Relaxed structures from a DFT study of interstitial H near the interface of SiO2 on Si(110)

They can include metastable forms and reference structures, such as a clean host or a free molecule. Learned potentials proposed many of the starting structures, and made any amorphous part.

A periodic cell (H7O73Si152, net moment 1 μB), relaxed in r2SCAN:
232
Lattice="10.8886 0 0 0 11.5491 0 -0.1241 0.8352 31.0585" pbc="T T T"
Si 1.519 4.106 0.537
Si 1.54 0.325 0.592
Si 7.949 2.136 0.618
Si 7.967 6.066 0.637
Si 2.861 6.052 0.679
Si 1.43 7.915 0.669
Si 2.744 9.868 0.693
Si 8.057 9.889 0.75
Si 6.644 0.186 0.805
Si 2.926 2.219 0.757
Si 6.69 4.113 0.849
Si 6.679 8.001 0.861
Si 9.527 2.212 2.427
Si 0.032 4.143 2.434
Si 9.523 6.068 2.45
Si 0.076 0.342 2.479
Si 10.874 7.993 2.546
Si 9.45 10.056 2.624
H 8.444 11.383 2.61
Si 4.073 6.038 2.695
Si 4.002 9.887 2.69
Si 5.38 0.235 2.758
Si 4.073 2.194 2.78
Si 5.409 4.116 2.777
Si 5.383 7.991 2.783
Si 8.195 2.182 4.445
Si 1.312 0.288 4.511
Si 1.294 4.133 4.468
Si 8.192 6.034 4.457
Si 1.293 7.98 4.523
Si 6.816 0.261 4.599
Si 2.653 2.213 4.611
Si 6.843 4.11 4.594
Si 2.652 6.053 4.551
Si 6.822 7.949 4.612
Si 2.647 9.902 4.579
Si 8.159 9.878 4.613
Si 9.501 2.197 6.417
Si 10.856 4.123 6.423
Si 9.502 6.048 6.427
Si 5.416 0.286 6.49
Si 10.858 0.276 6.453
Si 4.055 2.212 6.499
Si 5.435 4.126 6.487
Si 4.053 6.044 6.46
Si -0.025 7.964 6.475
Si 5.419 7.968 6.502
Si 4.057 9.901 6.475
Si 9.518 9.89 6.513
Si 1.344 0.273 8.377
Si 6.772 0.276 8.408
Si 2.698 2.204 8.411
Si 8.136 2.199 8.352
Si 1.333 4.124 8.358
Si 6.778 4.125 8.41
Si 2.706 6.041 8.39
Si 8.136 6.051 8.36
Si 1.349 7.966 8.393
Si 6.773 7.972 8.425
Si 2.706 9.895 8.406
Si 8.131 9.899 8.413
Si 4.055 2.198 10.333
Si 9.502 2.196 10.275
Si -0.032 4.127 10.282
Si 5.419 4.123 10.332
Si 4.06 6.047 10.317
Si 9.5 6.054 10.282
Si -0.017 7.972 10.319
Si 4.057 9.896 10.343
Si 9.508 9.895 10.32
Si -0.023 11.821 10.302
Si 5.416 11.822 10.331
Si 5.419 7.973 10.354
Si 2.679 2.197 12.24
Si 8.141 2.193 12.202
Si 1.328 4.131 12.21
Si 6.787 4.124 12.244
Si 2.697 6.051 12.233
Si 8.144 6.053 12.21
Si 8.156 9.895 12.244
Si 1.328 11.815 12.239
Si 6.787 11.81 12.24
Si 1.334 7.975 12.261
Si 6.784 7.982 12.281
Si 2.697 9.898 12.273
Si 4.067 2.181 14.135
Si 9.518 2.19 14.104
Si -0.028 4.122 14.133
Si 4.081 6.066 14.139
Si 9.499 6.058 14.129
Si 5.41 4.111 14.159
Si -0.022 7.974 14.198
Si 5.415 7.993 14.214
Si 4.035 9.902 14.227
Si 9.498 9.889 14.179
Si -0.024 11.814 14.17
Si 5.417 11.82 14.155
Si 8.207 2.198 16.035
Si 1.455 4.104 15.965
Si 2.713 6.063 16.034
Si 8.071 6.05 15.995
Si 2.768 2.162 16.077
Si 6.781 4.093 16.067
Si 8.077 9.904 16.061
Si 1.321 11.846 16.114
Si 6.781 11.853 16.066
Si 1.3 7.965 16.165
Si 6.704 7.987 16.196
Si 2.669 9.897 16.182
Si 9.498 5.938 17.817
Si 9.628 2.327 17.938
Si 0.169 4.19 17.865
Si 4.116 2.179 18.023
Si 5.449 4.109 18.024
Si 4.024 5.984 17.974
Si 10.681 7.959 18.015
Si 9.416 9.957 17.964
Si -0.053 11.819 18.049
Si 5.456 11.795 18.011
Si 5.283 7.936 18.161
Si 3.99 9.972 18.168
O 8.581 2.761 19.142
O 8.584 5.517 19.134
H 3.209 2.185 19.212
O 0.994 4.334 19.303
O 3.081 5.953 19.322
O 6.43 11.707 19.338
O 6.362 4.135 19.407
O 8.53 10.078 19.357
O 0.856 11.606 19.408
O 6.092 7.664 19.592
O 3.127 10.281 19.553
Si 7.949 4.142 19.719
Si 1.895 5.331 20.217
Si 0.275 7.921 20.303
Si 7.432 10.841 20.26
Si 1.764 10.659 20.363
O 1.022 6.56 20.802
O 1.055 9.266 20.769
H 9.836 7.947 20.945
Si 6.104 8.179 21.119
O 6.656 9.7 21.107
O 8.289 4.129 21.273
O 8.101 11.88 21.302
O 2.503 4.51 21.456
O 1.961 11.464 21.74
O 4.619 8.216 21.782
O 6.974 7.197 22.092
O 3.113 2.101 22.371
O 4.962 3.988 22.357
Si 3.367 3.691 22.519
Si 8.739 4.604 22.729
Si 7.713 0.836 22.789
O 6.623 2.02 22.776
O 9.193 6.166 22.8
Si 2.096 0.982 22.943
O 9.983 3.726 23.238
Si 8.101 7.272 23.274
O 0.723 1.696 23.423
Si 6.095 3.417 23.381
Si 4.439 8.336 23.389
O 8.413 8.868 23.432
O 9.045 1.282 23.561
O 7.381 4.378 23.608
O 7.022 11.173 23.573
O 3.191 9.271 23.763
Si 10.225 2.296 23.963
O 2.944 4.059 24.049
O 4.127 6.859 23.997
O 5.813 8.933 24.025
Si 7.226 9.714 24.187
O 2.695 11.775 24.249
H 0.354 9.226 24.637
O 0.78 10.085 24.615
O 5.349 3.265 24.822
O 7.831 6.854 24.838
Si 2.381 10.266 24.753
Si 3.903 3.795 25.339
Si 3.614 6.689 25.529
O 10.14 2.543 25.57
O 2.007 6.937 25.62
O 7.597 9.913 25.747
O 10.293 7.179 25.916
O 9.09 4.895 26.124
O 4.016 5.228 26.096
Si 8.816 6.489 26.075
O 3.259 2.679 26.294
O 2.86 10.021 26.287
H 6.7 12.254 26.285
O 4.365 7.842 26.365
Si 9.471 3.444 26.736
Si 0.816 7.029 26.707
Si 6.777 10.879 26.775
O 5.307 10.277 26.955
Si 4.07 9.274 27.06
O 8.13 2.802 27.391
O 8.133 7.045 27.427
O 1.365 1.305 27.566
Si 2.642 2.278 27.72
O 0.865 5.749 27.664
O 1.063 8.29 27.675
O 10.472 3.577 28.006
O 7.489 10.836 28.227
O 9.867 12.01 28.348
O 9.723 9.401 28.445
O 2.174 3.628 28.49
O 3.729 1.486 28.623
Si 0.791 4.458 28.608
O 3.857 8.898 28.623
O 7.376 4.95 28.699
Si 0.545 12.115 28.743
O 5.931 2.831 28.836
Si 7.452 3.352 28.759
Si 7.412 6.549 28.778
Si 0.391 9.17 28.834
O 5.9 7.135 28.86
O 1.131 10.611 28.909
Si 8.952 10.765 28.856
Si 4.748 7.984 29.626
Si 4.797 2.069 29.685
O 8.307 2.91 30.077
O 8.291 6.98 30.084
O 0.678 1.326 30.17
O 0.559 4.865 30.156
O 0.491 8.504 30.302
O 3.742 6.988 30.418
O 8.877 10.796 30.466
O 5.496 0.901 30.551
H 3.56 10.682 30.611
O 4.013 3.074 30.683
O 5.497 8.974 30.656
H 5.611 5.022 30.772

A periodic cell (H7O73Si152, net moment 1 μB), relaxed in r2SCAN:
232
Lattice="10.8886 0 0 0 11.5491 0 -0.1241 0.8352 31.0585" pbc="T T T"
Si 1.623 0.381 0.544
Si 1.51 4.092 0.541
Si 7.944 2.143 0.608
Si 7.969 6.077 0.633
Si 2.984 2.253 0.717
Si 2.85 6.032 0.675
Si 1.442 7.908 0.657
Si 2.74 9.874 0.696
Si 6.627 0.209 0.834
Si 6.698 4.125 0.846
Si 6.642 7.997 0.827
Si 7.995 9.874 0.752
Si 9.502 2.235 2.425
Si 0.032 4.111 2.439
Si 9.519 6.017 2.449
Si 0.299 0.636 2.47
H 10.268 10.835 2.452
Si 0.014 7.885 2.551
Si 9.279 9.545 2.642
Si 4.073 6.033 2.688
Si 4.002 9.88 2.688
Si 5.354 0.246 2.767
Si 4.067 2.208 2.778
Si 5.418 4.116 2.777
Si 5.385 7.985 2.779
Si 8.196 2.174 4.45
Si 1.353 0.311 4.541
Si 1.294 4.121 4.475
Si 8.19 6.027 4.46
Si 1.303 7.96 4.535
Si 6.817 0.257 4.58
Si 2.682 2.229 4.631
Si 6.847 4.103 4.599
Si 2.658 6.037 4.555
Si 6.786 7.921 4.633
Si 8.116 9.844 4.621
Si 2.645 9.891 4.573
Si 9.504 2.188 6.42
Si 10.857 4.116 6.427
Si 9.498 6.036 6.429
Si 5.427 0.263 6.486
Si 10.856 0.267 6.45
Si 4.084 2.206 6.511
Si 5.454 4.119 6.498
Si 4.042 6.015 6.471
Si 5.395 7.937 6.52
Si 10.859 7.952 6.474
Si 4.055 9.885 6.473
Si 9.515 9.882 6.498
Si 1.344 0.26 8.376
Si 6.778 0.261 8.407
Si 2.703 2.187 8.411
Si 8.138 2.186 8.355
Si 1.332 4.104 8.364
Si 6.79 4.118 8.419
Si 2.695 6.022 8.396
Si 8.139 6.044 8.366
Si 1.348 7.955 8.393
Si 6.77 7.96 8.429
Si 2.705 9.884 8.405
Si 8.136 9.883 8.407
Si 4.056 2.186 10.334
Si 9.501 2.182 10.279
Si -0.032 4.111 10.286
Si 5.419 4.112 10.333
Si 4.059 6.036 10.318
Si 9.505 6.044 10.285
Si -0.013 7.961 10.322
Si 4.057 9.884 10.342
Si 9.51 9.88 10.317
Si -0.022 11.808 10.302
Si 5.417 11.809 10.328
Si 5.42 7.963 10.356
Si 2.68 2.186 12.241
Si 8.139 2.181 12.204
Si 1.33 4.12 12.212
Si 6.787 4.114 12.246
Si 2.698 6.04 12.235
Si 8.145 6.043 12.21
Si 8.157 9.883 12.241
Si 1.33 11.804 12.239
Si 6.787 11.798 12.239
Si 1.338 7.965 12.263
Si 6.784 7.971 12.282
Si 2.7 9.889 12.274
Si 4.068 2.172 14.136
Si 9.519 2.181 14.105
Si -0.027 4.112 14.134
Si 9.5 6.049 14.128
Si 4.082 6.057 14.141
Si 5.411 4.102 14.16
Si -0.02 7.965 14.198
Si 5.416 7.983 14.216
Si 4.037 9.893 14.227
Si 9.498 9.88 14.177
Si -0.023 11.805 14.17
Si 5.418 11.81 14.154
Si 8.208 2.191 16.037
Si 1.456 4.096 15.967
Si 8.073 6.042 15.994
Si 2.713 6.056 16.036
Si 2.768 2.154 16.078
Si 6.782 4.085 16.068
Si 8.078 9.896 16.061
Si 1.32 11.838 16.113
Si 6.782 11.845 16.066
Si 1.3 7.958 16.165
Si 6.706 7.979 16.198
Si 2.67 9.889 16.181
Si 9.499 5.932 17.815
Si 9.629 2.322 17.94
Si 0.17 4.184 17.867
Si 4.115 2.172 18.023
Si 5.449 4.102 18.024
Si 4.025 5.978 17.976
Si 10.681 7.954 18.016
Si 9.416 9.952 17.965
Si -0.053 11.813 18.05
Si 5.457 11.79 18.01
Si 5.284 7.93 18.162
Si 3.992 9.966 18.165
O 8.583 2.758 19.146
O 8.58 5.514 19.13
H 3.21 2.178 19.213
O 0.994 4.329 19.306
O 3.083 5.946 19.325
O 6.432 11.706 19.337
O 6.362 4.128 19.407
O 8.53 10.075 19.359
O 0.858 11.601 19.408
O 3.128 10.273 19.549
O 6.092 7.663 19.595
Si 7.949 4.139 19.718
Si 1.896 5.325 20.219
Si 0.276 7.916 20.304
Si 7.432 10.84 20.261
Si 1.767 10.652 20.361
O 1.023 6.555 20.803
O 1.057 9.261 20.77
H 9.838 7.944 20.947
Si 6.1 8.182 21.121
O 6.654 9.703 21.11
O 8.29 4.136 21.272
O 8.101 11.877 21.305
O 2.503 4.506 21.46
O 1.97 11.457 21.736
O 4.613 8.222 21.778
O 6.967 7.203 22.098
O 3.124 2.096 22.365
O 4.965 3.99 22.359
Si 3.371 3.687 22.52
Si 8.741 4.61 22.728
Si 7.716 0.838 22.792
O 6.623 2.02 22.775
O 9.188 6.174 22.804
Si 2.103 0.98 22.936
O 9.991 3.734 23.229
Si 8.091 7.275 23.281
O 0.729 1.698 23.402
Si 6.099 3.418 23.38
Si 4.428 8.34 23.384
O 8.4 8.87 23.453
O 9.049 1.291 23.556
O 7.387 4.376 23.608
O 7.029 11.18 23.586
O 3.176 9.271 23.755
Si 10.235 2.302 23.95
O 4.112 6.86 23.985
O 5.796 8.945 24.025
O 2.945 4.045 24.052
Si 7.212 9.719 24.203
O 2.695 11.778 24.248
H 0.349 9.234 24.62
O 0.775 10.094 24.624
O 5.356 3.267 24.824
O 7.816 6.849 24.841
Si 2.377 10.268 24.752
Si 3.909 3.793 25.34
Si 3.609 6.691 25.521
O 10.165 2.547 25.558
O 2.005 6.947 25.63
O 7.564 9.914 25.77
O 10.285 7.171 25.908
O 9.088 4.888 26.112
O 4.013 5.231 26.09
Si 8.809 6.481 26.071
O 3.28 2.679 26.309
O 4.377 7.844 26.342
O 2.867 10.02 26.282
H 6.645 12.246 26.297
Si 9.488 3.443 26.723
Si 0.805 7.041 26.708
Si 6.754 10.88 26.807
O 5.299 10.257 27.036
Si 4.058 9.256 27.067
O 8.156 2.787 27.378
O 8.128 7.034 27.425
O 1.373 1.315 27.563
Si 2.648 2.29 27.73
O 0.865 5.775 27.683
O 1.021 8.32 27.658
O 10.485 3.588 27.993
O 7.486 10.878 28.249
O 9.868 12.035 28.364
O 2.18 3.645 28.491
O 9.697 9.43 28.491
Si 0.794 4.471 28.61
O 3.803 8.828 28.612
O 3.72 1.499 28.655
Si 7.473 3.332 28.743
O 7.386 4.931 28.693
Si 0.549 12.132 28.741
O 5.959 2.791 28.796
Si 7.404 6.53 28.773
O 5.884 7.098 28.849
Si 0.373 9.188 28.838
O 1.124 10.624 28.912
Si 8.942 10.806 28.893
Si 4.705 7.917 29.609
Si 4.823 2.081 29.682
O 8.312 2.891 30.073
O 8.282 6.974 30.075
O 0.693 1.353 30.162
O 0.549 4.859 30.161
O 0.492 8.508 30.298
O 3.707 6.904 30.391
O 8.865 10.868 30.506
O 5.502 0.91 30.564
H 3.56 10.677 30.615
O 4.097 3.14 30.67
O 5.416 8.909 30.66
H 5.627 5.047 30.767

A periodic cell (H7O73Si152, charge +1), relaxed in r2SCAN:
232
Lattice="10.8886 0 0 0 11.5491 0 -0.1241 0.8352 31.0585" pbc="T T T"
Si 7.676 2.143 0.404
Si 1.542 4.09 0.497
Si 1.513 0.308 0.58
Si 7.982 6.064 0.607
Si 2.92 2.189 0.733
Si 2.87 6.048 0.672
Si 1.432 7.892 0.66
Si 2.726 9.854 0.695
Si 6.568 0.119 0.778
Si 6.626 4.177 0.85
Si 8.089 9.899 0.798
Si 6.696 8.015 0.857
H 8.97 2.077 1.341
Si 9.52 6.037 2.448
Si 0.099 0.23 2.526
Si 0.116 4.173 2.456
Si 0.004 7.952 2.548
Si 9.541 9.899 2.633
Si 5.341 0.23 2.747
Si 4.069 6.026 2.7
Si 3.995 9.857 2.689
Si 4.044 2.185 2.773
Si 9.761 2.204 2.783
Si 5.39 4.096 2.802
Si 5.397 7.97 2.779
Si 8.16 2.183 4.538
Si 1.33 4.128 4.521
Si 8.203 6.035 4.465
Si 1.301 7.952 4.54
Si 6.816 0.239 4.569
Si 1.341 0.251 4.557
Si 2.661 2.191 4.628
Si 6.836 4.127 4.611
Si 2.681 6.049 4.58
Si 6.834 7.956 4.609
Si 2.669 9.863 4.599
Si 8.192 9.881 4.572
Si 9.505 6.041 6.441
Si -0.021 0.254 6.481
Si 5.435 0.263 6.487
Si 4.074 2.192 6.508
Si 9.523 2.183 6.476
Si -0.027 4.12 6.451
Si 5.443 4.115 6.511
Si 4.074 6.039 6.485
Si -0.023 7.957 6.486
Si 5.448 7.957 6.515
Si 4.075 9.879 6.493
Si 9.513 9.882 6.51
Si 1.357 0.26 8.402
Si 6.782 0.259 8.416
Si 2.711 2.19 8.421
Si 8.14 2.186 8.392
Si 1.349 4.114 8.378
Si 6.787 4.115 8.432
Si 2.714 6.037 8.406
Si 8.144 6.04 8.377
Si 1.353 7.96 8.405
Si 6.785 7.961 8.444
Si 2.717 9.883 8.423
Si 8.143 9.885 8.422
Si 4.062 2.188 10.346
Si 9.515 2.185 10.305
Si -0.02 4.117 10.3
Si 5.423 4.114 10.349
Si 4.066 6.04 10.335
Si 9.511 6.043 10.297
Si -0.009 7.963 10.334
Si 9.518 9.884 10.332
Si -0.013 11.809 10.324
Si 5.421 11.811 10.339
Si 5.427 7.964 10.369
Si 4.064 9.885 10.36
Si 8.145 2.184 12.224
Si 1.336 4.121 12.229
Si 2.701 6.043 12.249
Si 8.151 6.045 12.224
Si 6.793 11.801 12.249
Si 2.685 2.188 12.253
Si 6.793 4.116 12.259
Si 1.34 7.967 12.277
Si 6.791 7.974 12.294
Si 2.703 9.889 12.29
Si 8.162 9.886 12.255
Si 1.337 11.805 12.259
Si 4.073 2.173 14.147
Si 9.522 2.182 14.125
Si -0.026 4.113 14.149
Si 9.504 6.05 14.143
Si 5.414 4.104 14.172
Si 4.086 6.059 14.153
Si -0.019 7.968 14.212
Si 5.42 7.985 14.226
Si 4.042 9.894 14.241
Si 9.501 9.883 14.192
Si -0.021 11.806 14.187
Si 5.421 11.812 14.165
Si 1.458 4.096 15.979
Si 8.076 6.043 16.008
Si 2.713 6.056 16.045
Si 2.769 2.155 16.087
Si 8.207 2.189 16.055
Si 6.785 4.086 16.078
Si 8.079 9.898 16.074
Si 1.323 11.839 16.129
Si 6.78 11.844 16.08
Si 1.303 7.96 16.177
Si 6.71 7.979 16.206
Si 2.671 9.891 16.194
Si 9.502 5.931 17.832
Si 0.173 4.184 17.882
Si 4.113 2.174 18.034
Si 9.63 2.322 17.958
Si 5.447 4.103 18.029
Si 4.026 5.979 17.982
Si 10.684 7.955 18.028
Si 9.415 9.952 17.979
Si 5.451 11.79 18.026
Si -0.053 11.812 18.065
Si 5.284 7.93 18.165
Si 3.989 9.961 18.181
O 8.584 5.511 19.146
H 3.203 2.185 19.219
O 8.585 2.758 19.162
O 1.001 4.327 19.317
O 3.084 5.95 19.329
O 6.434 11.71 19.346
O 6.359 4.129 19.41
O 8.528 10.074 19.371
O 0.857 11.594 19.423
O 6.096 7.661 19.593
O 3.114 10.248 19.565
Si 7.944 4.138 19.731
Si 1.903 5.325 20.229
Si 0.274 7.908 20.316
Si 7.429 10.838 20.272
Si 1.759 10.642 20.377
O 1.03 6.553 20.815
O 1.032 9.262 20.806
H 9.83 7.922 20.949
Si 6.106 8.174 21.12
O 6.643 9.701 21.114
O 8.262 4.132 21.289
O 8.098 11.871 21.32
O 2.518 4.506 21.466
O 4.624 8.195 21.791
O 1.959 11.444 21.757
O 6.99 7.196 22.082
O 3.126 2.093 22.372
O 4.974 3.982 22.382
Si 3.378 3.685 22.529
Si 8.736 4.597 22.739
Si 7.715 0.826 22.809
O 6.624 2.007 22.808
O 9.197 6.157 22.814
Si 2.111 0.978 22.946
O 9.989 3.714 23.22
Si 8.107 7.273 23.267
O 0.732 1.683 23.42
Si 6.101 3.408 23.409
Si 4.451 8.324 23.398
O 8.428 8.868 23.431
O 9.056 1.266 23.572
O 7.393 4.36 23.638
O 7.033 11.164 23.602
O 3.213 9.275 23.765
H 0.379 9.612 23.93
Si 10.235 2.292 23.952
O 4.133 6.854 24.02
O 5.827 8.916 24.033
O 2.944 4.043 24.06
Si 7.237 9.699 24.201
O 2.695 11.764 24.254
O 0.802 9.92 24.734
O 7.808 6.863 24.827
Si 2.386 10.25 24.759
O 5.349 3.255 24.85
Si 3.898 3.787 25.353
Si 3.603 6.68 25.544
O 10.162 2.553 25.561
O 1.998 6.911 25.623
O 7.602 9.885 25.767
O 10.271 7.178 25.909
O 9.074 4.9 26.092
O 4.01 5.218 26.114
Si 8.804 6.494 26.052
O 3.243 2.67 26.31
O 2.844 10.041 26.302
H 6.729 12.232 26.313
O 4.332 7.838 26.398
Si 9.451 3.453 26.696
Si 0.794 7.039 26.685
Si 6.777 10.851 26.787
O 5.295 10.273 26.944
Si 4.049 9.284 27.066
O 8.071 2.807 27.278
O 8.119 7.032 27.413
O 1.288 1.306 27.549
Si 2.576 2.261 27.705
O 0.827 5.753 27.656
O 1.047 8.283 27.679
O 10.397 3.59 28.014
O 7.453 10.79 28.262
O 9.817 11.995 28.351
O 2.114 3.607 28.491
O 9.691 9.378 28.492
O 3.618 1.423 28.632
Si 7.32 3.345 28.596
Si 0.741 4.462 28.59
O 7.211 4.939 28.609
O 3.843 8.94 28.643
O 5.823 2.763 28.71
Si 7.369 6.533 28.737
Si 0.497 12.104 28.736
Si 0.371 9.156 28.833
O 5.895 7.186 28.858
O 1.095 10.607 28.915
Si 8.92 10.746 28.88
Si 4.744 1.993 29.627
Si 4.746 8.027 29.629
O 8.142 2.894 29.944
O 8.279 6.881 30.054
O 0.632 1.311 30.175
O 0.531 4.861 30.154
O 0.484 8.489 30.305
O 3.764 7.011 30.43
O 5.494 0.832 30.476
O 8.873 10.831 30.495
H 3.544 10.684 30.614
O 4.034 3 30.685
O 5.507 9.008 30.666
H 5.539 5.071 30.779

A periodic cell (H7O73Si152, charge +1), relaxed in r2SCAN:
232
Lattice="10.8886 0 0 0 11.5491 0 -0.1241 0.8352 31.0585" pbc="T T T"
Si 7.937 2.145 0.517
Si 1.565 4.111 0.472
Si 1.545 0.293 0.556
Si 7.969 6.072 0.608
Si 2.925 2.198 0.724
Si 2.894 6.054 0.65
Si 1.441 7.89 0.654
Si 2.753 9.844 0.671
Si 6.647 0.192 0.806
Si 6.697 4.121 0.836
Si 6.697 8.026 0.84
Si 8.084 9.909 0.781
Si 9.74 2.192 2.095
Si 0.106 4.169 2.391
Si 9.516 6.036 2.427
Si 0.082 0.235 2.462
Si 0.003 7.951 2.543
Si 9.539 9.898 2.605
Si 5.345 0.245 2.733
Si 4.077 6.028 2.684
Si 3.998 9.87 2.676
Si 4.045 2.196 2.766
Si 5.403 4.097 2.763
Si 5.393 7.981 2.761
H 8.702 2.276 3.326
Si 1.304 0.276 4.511
Si 1.296 4.112 4.472
Si 2.659 6.035 4.549
Si 8.203 6.038 4.456
Si 1.297 7.953 4.526
Si 6.749 0.192 4.597
Si 2.646 2.196 4.609
Si 6.767 4.178 4.63
Si 6.826 7.958 4.593
Si 2.641 9.883 4.57
Si 8.194 9.88 4.558
Si 7.954 2.181 4.798
Si 10.854 4.133 6.426
Si 9.49 6.046 6.436
Si 5.383 0.25 6.517
Si 10.86 0.245 6.46
Si 4.04 2.192 6.502
Si 9.534 2.184 6.509
Si 5.389 4.128 6.534
Si 4.031 6.051 6.473
Si 5.424 7.959 6.494
Si 10.859 7.957 6.473
Si 4.029 9.87 6.483
Si 9.5 9.879 6.501
Si 1.338 0.258 8.391
Si 6.762 0.254 8.421
Si 2.688 2.189 8.419
Si 8.113 2.187 8.405
Si 1.329 4.115 8.365
Si 6.766 4.121 8.431
Si 2.689 6.042 8.405
Si 8.126 6.044 8.37
Si 1.325 7.959 8.406
Si 6.759 7.962 8.429
Si 2.691 9.877 8.422
Si 8.126 9.882 8.412
Si 4.046 2.187 10.341
Si 9.498 2.184 10.31
Si -0.039 4.118 10.29
Si 4.048 6.04 10.329
Si 9.489 6.042 10.293
Si -0.032 7.961 10.334
Si 9.496 9.883 10.326
Si -0.033 11.806 10.315
Si 5.402 11.808 10.342
Si 5.405 4.114 10.35
Si 5.41 7.963 10.361
Si 4.046 9.882 10.354
Si 2.669 2.186 12.248
Si 8.127 2.183 12.225
Si 1.321 4.12 12.219
Si 2.686 6.042 12.245
Si 8.133 6.042 12.22
Si 1.321 11.803 12.25
Si 6.777 11.798 12.25
Si 6.776 4.115 12.26
Si 1.324 7.964 12.273
Si 6.775 7.971 12.287
Si 2.687 9.886 12.284
Si 8.145 9.884 12.251
Si 4.058 2.171 14.143
Si 9.512 2.18 14.12
Si -0.036 4.112 14.141
Si 9.491 6.047 14.136
Si 4.072 6.056 14.149
Si 5.399 4.101 14.173
Si -0.032 7.964 14.209
Si 5.406 7.982 14.221
Si 4.027 9.891 14.235
Si 9.489 9.879 14.184
Si -0.033 11.803 14.179
Si 5.406 11.809 14.164
Si 8.199 2.188 16.049
Si 1.447 4.094 15.974
Si 8.065 6.038 16.002
Si 2.703 6.054 16.044
Si 2.757 2.152 16.084
Si 6.773 4.083 16.078
Si 8.07 9.894 16.067
Si 1.312 11.835 16.121
Si 6.774 11.843 16.072
Si 1.29 7.955 16.175
Si 6.7 7.976 16.198
Si 2.659 9.886 16.187
Si 9.492 5.928 17.826
Si 0.163 4.181 17.879
Si 4.104 2.168 18.029
Si 9.623 2.317 17.951
Si 5.437 4.098 18.033
Si 4.017 5.976 17.982
Si 10.674 7.95 18.027
Si 9.409 9.947 17.971
Si 5.446 11.787 18.015
Si -0.06 11.808 18.059
Si 5.279 7.927 18.161
Si 3.986 9.96 18.168
O 8.57 2.752 19.148
O 8.568 5.507 19.134
H 3.194 2.171 19.214
O 0.995 4.325 19.311
O 3.073 5.952 19.328
O 6.424 11.702 19.337
O 6.35 4.123 19.414
O 8.52 10.071 19.358
O 0.855 11.591 19.412
O 3.122 10.261 19.55
O 6.095 7.662 19.586
Si 7.937 4.133 19.725
Si 1.894 5.323 20.228
Si 0.272 7.912 20.317
Si 7.424 10.837 20.263
Si 1.766 10.645 20.367
O 1.016 6.548 20.812
O 1.053 9.256 20.78
H 9.831 7.941 20.952
Si 6.103 8.174 21.114
O 6.647 9.698 21.11
O 8.28 4.124 21.277
O 8.094 11.878 21.301
O 2.51 4.503 21.462
O 1.979 11.455 21.736
O 4.618 8.202 21.776
O 6.979 7.193 22.082
O 3.134 2.094 22.372
O 4.972 3.991 22.37
Si 3.378 3.685 22.525
Si 8.745 4.6 22.729
Si 7.717 0.834 22.791
O 6.624 2.016 22.789
O 9.198 6.163 22.797
Si 2.113 0.975 22.937
O 9.997 3.724 23.223
Si 8.104 7.27 23.262
O 0.738 1.693 23.404
Si 6.104 3.416 23.392
Si 4.445 8.328 23.383
O 8.418 8.865 23.427
O 9.056 1.28 23.549
O 7.396 4.37 23.62
O 7.035 11.172 23.583
O 3.194 9.259 23.758
Si 10.241 2.292 23.941
O 4.142 6.852 24
O 5.817 8.931 24.017
O 2.949 4.046 24.057
Si 7.231 9.707 24.184
O 2.699 11.768 24.249
H 0.362 9.21 24.537
O 0.777 10.072 24.6
Si 2.377 10.256 24.74
O 5.36 3.269 24.837
O 7.829 6.855 24.827
Si 3.91 3.792 25.345
Si 3.626 6.69 25.529
O 10.165 2.539 25.552
O 2.021 6.955 25.614
O 7.595 9.896 25.751
O 10.304 7.179 25.889
Si 8.83 6.488 26.047
O 9.11 4.896 26.097
O 4.01 5.226 26.106
O 3.275 2.671 26.308
O 2.844 10.008 26.28
H 6.731 12.252 26.286
O 4.376 7.841 26.37
Si 9.476 3.442 26.699
Si 0.82 7.021 26.686
Si 6.779 10.874 26.768
O 5.294 10.299 26.931
Si 4.069 9.282 27.042
O 8.11 2.809 27.318
O 8.162 7.034 27.413
O 1.357 1.281 27.548
O 0.878 5.717 27.616
Si 2.636 2.251 27.712
O 1.038 8.26 27.691
O 10.45 3.566 27.997
O 7.469 10.821 28.236
O 9.853 11.995 28.328
O 2.158 3.591 28.5
O 9.693 9.389 28.483
O 3.702 1.441 28.635
Si 0.784 4.441 28.574
O 3.866 8.919 28.615
Si 7.408 3.348 28.669
O 7.325 4.946 28.664
Si 7.418 6.543 28.746
Si 0.531 12.093 28.719
O 5.893 2.81 28.766
O 5.926 7.166 28.841
Si 0.367 9.15 28.837
O 1.112 10.59 28.91
Si 8.931 10.766 28.863
Si 4.776 8.015 29.602
Si 4.801 2.033 29.654
O 8.258 2.882 29.987
O 0.56 4.874 30.125
O 8.303 6.943 30.065
O 0.662 1.305 30.154
O 0.474 8.489 30.311
O 3.793 7.009 30.415
O 5.548 0.889 30.523
O 8.871 10.852 30.477
O 5.528 9.01 30.632
H 3.58 10.665 30.598
O 4.04 3.027 30.685
H 5.598 5.002 30.776
